Relaxed structures from a DFT study of the etch step (*O)2SiF2 + H2O(g) + H2O(g) → (*O)SiF2(OH) + *OH + H2O(g) (H2O breaking the Si-O back bond, with a second H2O as the proton's relay; once the site has reacted with 1 HF) on α-cristobalite SiO2(101) with 4.9 single silanols per nm²

They can include metastable forms, forms that only their symmetry keeps from distorting, and reference structures, such as a clean host or a free molecule. Many lattices were held, and may come from another functional. Learned potentials proposed many of the starting structures, and made any amorphous part.

A slab (2 F, 18 H, 64 O and 32 Si atoms), relaxed in r2SCAN+rVV10 with the first 40 atoms held:
116
Lattice="12.8567 0 0 -2.0524 12.6918 0 0 0 25" pbc="T T F"
H 7.08 2.814 6
H 3.353 5.987 6
H -0.375 9.16 6
H 8.755 12.333 6
H 1.73 0.184 6.474
H 10.859 3.357 6.474
H 7.132 6.53 6.474
H 3.405 9.703 6.474
O 5.86 1.102 7.332
O 2.133 4.275 7.332
O 11.262 7.448 7.332
O 7.535 10.621 7.332
Si 6.589 2.542 7.355
Si 2.862 5.715 7.355
Si -0.866 8.888 7.355
Si 8.264 12.061 7.355
Si 2.254 0.295 7.843
O 9.267 0.518 7.774
Si 11.383 3.467 7.843
O 5.539 3.691 7.774
Si 7.656 6.64 7.843
O 1.812 6.864 7.774
Si 3.929 9.813 7.843
O 10.941 10.037 7.774
O 0 2.816 7.898
O 9.129 5.989 7.898
O 5.402 9.162 7.898
O 1.675 12.335 7.898
Si 5.232 0.017 8.345
O 2.383 1.84 8.29
Si 1.505 3.19 8.345
O 11.512 5.013 8.29
Si 10.634 6.363 8.345
O 7.785 8.186 8.29
Si 6.907 9.536 8.345
O 4.058 11.358 8.29
O 7.806 2.577 8.414
O 4.078 5.75 8.414
O 0.351 8.923 8.414
O 9.481 12.096 8.414
Si 5.371 4.892 8.844
Si 9.104 1.717 8.851
O 10.407 2.672 8.87
O 6.681 5.839 8.868
Si 1.653 8.066 8.854
O 2.954 9.024 8.863
Si 10.777 11.237 8.85
O -0.773 12.19 8.864
O 5.295 0.612 9.846
O 1.537 3.877 9.805
O 10.681 7.015 9.821
O 6.953 10.157 9.83
O 5.114 4.292 10.32
O 10.547 10.67 10.343
O 8.909 1.122 10.355
O 1.483 7.504 10.358
H 5.436 11.953 11.01
O 1.677 11.721 11.238
Si 4.553 0.424 11.269
O 0.235 2.208 11.292
Si 0.946 3.66 11.288
O 9.164 5.485 11.29
Si 10.036 6.845 11.287
O 5.528 8.513 11.344
Si 6.271 9.945 11.281
O 3.554 1.674 11.499
O 5.189 11.148 11.489
O -0.102 4.833 11.648
O 9.067 8.095 11.601
Si 9.525 1.452 11.825
Si 5.699 4.475 11.812
O 7.181 3.835 11.885
Si 1.982 7.727 11.886
Si 11.083 10.88 11.856
O 10.981 0.796 11.986
O -0.333 10.168 12.013
O 9.645 3.04 12.09
O 3.443 7.089 12.118
O 5.81 6.029 12.215
O -1.563 12.443 12.205
Si 8.671 4.322 12.284
O 2.09 9.299 12.262
Si 1.183 10.631 12.328
Si 12.516 1.131 12.357
O 2.16 3.729 12.362
O 11.19 6.788 12.414
Si 4.993 7.415 12.419
O 7.437 10.029 12.398
O 5.608 0.485 12.505
H 4.111 12.385 12.598
Si 3.393 2.746 12.706
O 4.762 3.625 12.84
Si -0.319 5.964 12.799
Si 8.766 9.186 12.763
O 8.53 0.78 12.909
O 0.924 6.991 12.853
O 10.028 10.194 12.872
O 8.755 4.895 13.804
O 1.32 11.372 13.777
O -0.253 1.729 13.86
O 5.17 7.963 13.928
H 6.338 2.538 13.971
O 3.03 1.981 14.093
H 3.358 1.077 14.193
H 0.629 1.854 14.234
H 6.068 8.147 14.237
O 8.411 8.451 14.169
O -0.437 5.316 14.273
Si 7.967 1.061 14.389
H 11.816 4.579 14.401
H 8.93 7.683 14.428
O 7.122 2.43 14.528
H 8.311 4.338 14.459
H 1.405 10.82 14.558
F 5.094 12.481 14.82
F 9.165 1.226 15.396

A slab (2 F, 18 H, 64 O and 32 Si atoms), relaxed in r2SCAN+rVV10 with the first 40 atoms held:
116
Lattice="12.8567 0 0 -2.0524 12.6918 0 0 0 25" pbc="T T F"
H 7.08 2.814 6
H 3.353 5.987 6
H -0.375 9.16 6
H 8.755 12.333 6
H 1.73 0.184 6.474
H 10.859 3.357 6.474
H 7.132 6.53 6.474
H 3.405 9.703 6.474
O 5.86 1.102 7.332
O 2.133 4.275 7.332
O 11.262 7.448 7.332
O 7.535 10.621 7.332
Si 6.589 2.542 7.355
Si 2.862 5.715 7.355
Si -0.866 8.888 7.355
Si 8.264 12.061 7.355
Si 2.254 0.295 7.843
O 9.267 0.518 7.774
Si 11.383 3.467 7.843
O 5.539 3.691 7.774
Si 7.656 6.64 7.843
O 1.812 6.864 7.774
Si 3.929 9.813 7.843
O 10.941 10.037 7.774
O 0 2.816 7.898
O 9.129 5.989 7.898
O 5.402 9.162 7.898
O 1.675 12.335 7.898
Si 5.232 0.017 8.345
O 2.383 1.84 8.29
Si 1.505 3.19 8.345
O 11.512 5.013 8.29
Si 10.634 6.363 8.345
O 7.785 8.186 8.29
Si 6.907 9.536 8.345
O 4.058 11.358 8.29
O 7.806 2.577 8.414
O 4.078 5.75 8.414
O 0.351 8.923 8.414
O 9.481 12.096 8.414
Si 9.106 1.719 8.853
O 10.408 2.672 8.868
Si 5.377 4.893 8.851
O 6.679 5.848 8.864
Si 1.65 8.065 8.855
O 2.954 9.02 8.865
Si 10.778 11.238 8.852
O -0.774 12.191 8.863
O 5.265 0.61 9.849
O 1.546 3.88 9.801
O 10.666 7.052 9.802
O 6.939 10.145 9.835
O 5.191 4.297 10.343
O 10.547 10.682 10.35
O 8.919 1.131 10.361
O 1.449 7.497 10.354
H 5.47 12.007 10.952
O 0.16 2.215 11.229
O 9.079 5.522 11.191
Si 9.958 6.88 11.236
O 1.62 11.702 11.21
Si 4.5 0.405 11.261
Si 0.898 3.654 11.255
Si 6.219 9.971 11.273
O 5.418 8.571 11.352
O 5.178 11.22 11.435
O 3.514 1.666 11.508
O -0.147 4.838 11.585
O 8.998 8.132 11.559
Si 9.484 1.513 11.845
Si 5.683 4.525 11.869
Si 1.908 7.717 11.895
Si 11.03 10.907 11.88
O 9.634 3.108 12.032
O 10.929 0.855 12.093
O 7.169 3.942 12.116
O 3.367 7.086 12.147
O -0.388 10.212 12.092
O 5.745 6.092 12.229
O -1.626 12.474 12.225
Si 8.705 4.406 12.305
O 2.023 9.29 12.258
Si 1.143 10.64 12.348
Si 12.485 1.178 12.361
O 2.079 3.709 12.367
O 11.109 6.814 12.37
Si 4.909 7.464 12.434
O 7.364 10.041 12.408
O 5.545 0.429 12.504
H 4.127 12.381 12.495
Si 3.344 2.756 12.697
Si -0.426 5.954 12.731
O 4.687 3.663 12.83
O 0.837 6.958 12.842
Si 8.7 9.196 12.75
O 8.438 0.887 12.895
O 9.95 10.218 12.865
O -0.147 1.853 13.824
O 8.963 5.007 13.79
O 1.294 11.335 13.816
O 5.068 8.03 13.937
H 6.23 2.413 14.029
O 2.969 2.005 14.093
H 9.875 4.973 14.118
O -0.809 5.219 14.134
O 8.361 8.426 14.139
H 3.342 1.126 14.238
H 0.755 1.801 14.176
H -0.398 4.369 14.33
H 8.791 7.584 14.323
H 5.959 8.218 14.261
H 2.083 11.115 14.321
Si 7.859 0.933 14.399
F 5.119 12.222 14.645
O 6.877 2.162 14.699
F 9.046 1.038 15.423

A slab (2 F, 18 H, 64 O and 32 Si atoms), relaxed in r2SCAN+rVV10 with the first 40 atoms held:
116
Lattice="12.8567 0 0 -2.0524 12.6918 0 0 0 25" pbc="T T F"
H 7.08 2.814 6
H 3.353 5.987 6
H -0.375 9.16 6
H 8.755 12.333 6
H 1.73 0.184 6.474
H 10.859 3.357 6.474
H 7.132 6.53 6.474
H 3.405 9.703 6.474
O 5.86 1.102 7.332
O 2.133 4.275 7.332
O 11.262 7.448 7.332
O 7.535 10.621 7.332
Si 6.589 2.542 7.355
Si 2.862 5.715 7.355
Si -0.866 8.888 7.355
Si 8.264 12.061 7.355
Si 2.254 0.294 7.843
O 9.266 0.518 7.774
Si 11.383 3.467 7.843
O 5.539 3.691 7.774
Si 7.656 6.64 7.843
O 1.812 6.864 7.774
Si 3.929 9.813 7.843
O 10.942 10.037 7.774
O 0 2.816 7.898
O 9.129 5.989 7.898
O 5.402 9.162 7.898
O 1.675 12.335 7.898
Si 5.232 0.017 8.345
O 2.383 1.84 8.29
Si 1.505 3.19 8.345
O 11.512 5.013 8.29
Si 10.634 6.363 8.345
O 7.785 8.186 8.29
Si 6.907 9.536 8.345
O 4.058 11.358 8.29
O 7.806 2.577 8.414
O 4.078 5.75 8.414
O 0.351 8.923 8.414
O 9.48 12.096 8.414
Si 9.106 1.718 8.853
O 10.409 2.672 8.868
Si 5.378 4.893 8.851
O 6.679 5.848 8.864
Si 1.651 8.066 8.855
O 2.954 9.021 8.866
Si 10.777 11.238 8.851
O -0.774 12.19 8.865
O 1.55 3.881 9.802
O 10.667 7.052 9.803
O 6.934 10.151 9.833
O 5.266 0.606 9.85
O 5.195 4.295 10.342
O 10.534 10.673 10.342
O 8.926 1.131 10.362
O 1.453 7.501 10.356
H 5.45 12.027 11.035
O 0.181 2.208 11.234
O 9.088 5.513 11.19
Si 9.96 6.875 11.236
Si 4.507 0.429 11.268
Si 0.906 3.653 11.258
Si 6.217 9.979 11.273
O 1.621 11.728 11.251
O 5.426 8.573 11.354
O 3.523 1.697 11.486
O 5.159 11.205 11.456
O -0.145 4.833 11.588
O 8.996 8.123 11.562
Si 9.501 1.506 11.842
Si 5.69 4.529 11.867
Si 1.913 7.718 11.897
Si 11.036 10.888 11.865
O 9.641 3.101 12.036
O 10.949 0.851 12.082
O 7.174 3.94 12.118
O -0.384 10.179 12.051
O 5.755 6.096 12.218
O 3.373 7.09 12.151
O -1.61 12.454 12.208
Si 8.711 4.399 12.305
O 2.017 9.287 12.277
Si 1.137 10.638 12.349
Si 12.506 1.161 12.356
O 2.081 3.717 12.376
O 11.113 6.811 12.37
Si 4.917 7.466 12.434
O 7.375 10.051 12.399
O 5.546 0.487 12.514
H 4.047 12.386 12.613
Si 3.353 2.768 12.694
Si -0.422 5.953 12.73
Si 8.701 9.195 12.747
O 4.692 3.679 12.834
O 0.842 6.954 12.843
O 8.467 0.87 12.897
O 9.964 10.204 12.863
O -0.122 1.814 13.828
O 8.969 5.001 13.791
O 1.302 11.367 13.798
O 5.082 8.019 13.941
H 6.28 2.407 14.04
O 2.986 1.999 14.083
H 9.882 4.967 14.116
O -0.804 5.229 14.139
O 8.352 8.433 14.139
H 3.424 1.153 14.246
H 0.786 1.771 14.165
H 8.766 7.581 14.317
H 5.973 8.221 14.255
Si 7.892 0.914 14.401
H -0.359 4.404 14.364
H 1.468 10.81 14.563
F 5.134 12.211 14.637
O 6.928 2.156 14.709
F 9.08 0.996 15.428

A slab (2 F, 18 H, 64 O and 32 Si atoms), relaxed in r2SCAN+rVV10 with the first 40 atoms held:
116
Lattice="12.8567 0 0 -2.0524 12.6918 0 0 0 25" pbc="T T F"
H 7.08 2.814 6
H 3.353 5.987 6
H -0.375 9.16 6
H 8.755 12.333 6
H 1.73 0.184 6.474
H 10.859 3.357 6.474
H 7.132 6.53 6.474
H 3.405 9.703 6.474
O 5.86 1.102 7.332
O 2.133 4.275 7.332
O 11.262 7.448 7.332
O 7.535 10.621 7.332
Si 6.589 2.542 7.355
Si 2.862 5.715 7.355
Si -0.866 8.888 7.355
Si 8.264 12.061 7.355
Si 2.254 0.295 7.843
O 9.267 0.518 7.774
Si 11.383 3.467 7.843
O 5.539 3.691 7.774
Si 7.656 6.64 7.843
O 1.812 6.864 7.774
Si 3.929 9.813 7.843
O 10.941 10.037 7.774
O 0 2.816 7.898
O 9.129 5.989 7.898
O 5.402 9.162 7.898
O 1.675 12.335 7.898
Si 5.232 0.017 8.345
O 2.383 1.84 8.29
Si 1.505 3.19 8.345
O 11.512 5.013 8.29
Si 10.634 6.363 8.345
O 7.785 8.186 8.29
Si 6.907 9.536 8.345
O 4.058 11.358 8.29
O 7.806 2.577 8.414
O 4.078 5.75 8.414
O 0.351 8.923 8.414
O 9.481 12.096 8.414
Si 9.11 1.725 8.84
Si 1.652 8.064 8.849
Si 10.779 11.238 8.848
O 10.41 2.68 8.868
Si 5.372 4.891 8.85
O 6.683 5.838 8.868
O 2.953 9.023 8.866
O -0.772 12.19 8.866
O 1.529 3.901 9.785
O 10.665 6.955 9.848
O 6.933 10.151 9.837
O 5.255 0.611 9.864
O 8.944 1.144 10.336
O 5.133 4.293 10.332
O 1.465 7.468 10.336
O 10.558 10.66 10.337
O 0.29 2.121 11.206
Si 0.915 3.615 11.239
O 5.634 8.329 11.236
Si 4.543 0.418 11.302
O 9.26 5.293 11.336
Si 10.053 6.708 11.319
Si 6.293 9.804 11.281
O 1.757 11.671 11.311
O 3.473 1.607 11.562
O -0.19 4.725 11.62
O 9.04 7.92 11.653
O 5.127 10.862 11.682
Si 9.551 1.302 11.821
Si 5.695 4.404 11.845
Si -1.738 10.817 11.847
H 5.46 11.774 11.773
O 7.169 3.751 11.922
Si 1.993 7.636 11.857
O 11.051 0.752 11.993
O 3.468 7.009 12.032
O -0.29 10.116 11.975
O -1.527 12.372 12.244
Si 12.592 1.087 12.326
O 9.548 2.838 12.315
O 2.112 3.745 12.313
O 5.825 5.94 12.315
O 2.108 9.197 12.264
Si 1.226 10.543 12.343
Si 8.662 4.193 12.356
O 11.219 6.731 12.438
Si 5.011 7.337 12.366
O 7.478 9.911 12.387
O 5.637 0.544 12.503
O 8.59 0.309 12.689
Si 3.317 2.753 12.711
O 4.705 3.578 12.828
Si -0.315 5.856 12.789
O 0.956 6.855 12.814
Si 8.805 9.069 12.77
O 10.07 10.081 12.835
H 6.927 12.549 13.445
H 4.783 11.044 13.657
O -0.118 1.77 13.794
O 8.721 4.878 13.831
O 5.129 8.028 13.828
O 1.362 11.226 13.812
Si 6.108 0.4 14.031
H 0.793 1.833 14.131
O 2.818 2.118 14.121
O -0.45 5.165 14.242
H 6.013 8.124 14.205
O 8.476 8.401 14.217
H -0.584 4.212 14.272
F 7.035 1.612 14.444
O 4.708 11.673 14.394
H 8.949 7.596 14.453
H 3.395 1.491 14.578
H 8.445 4.338 14.577
H 1.463 10.661 14.582
F 4.877 0.622 15.022
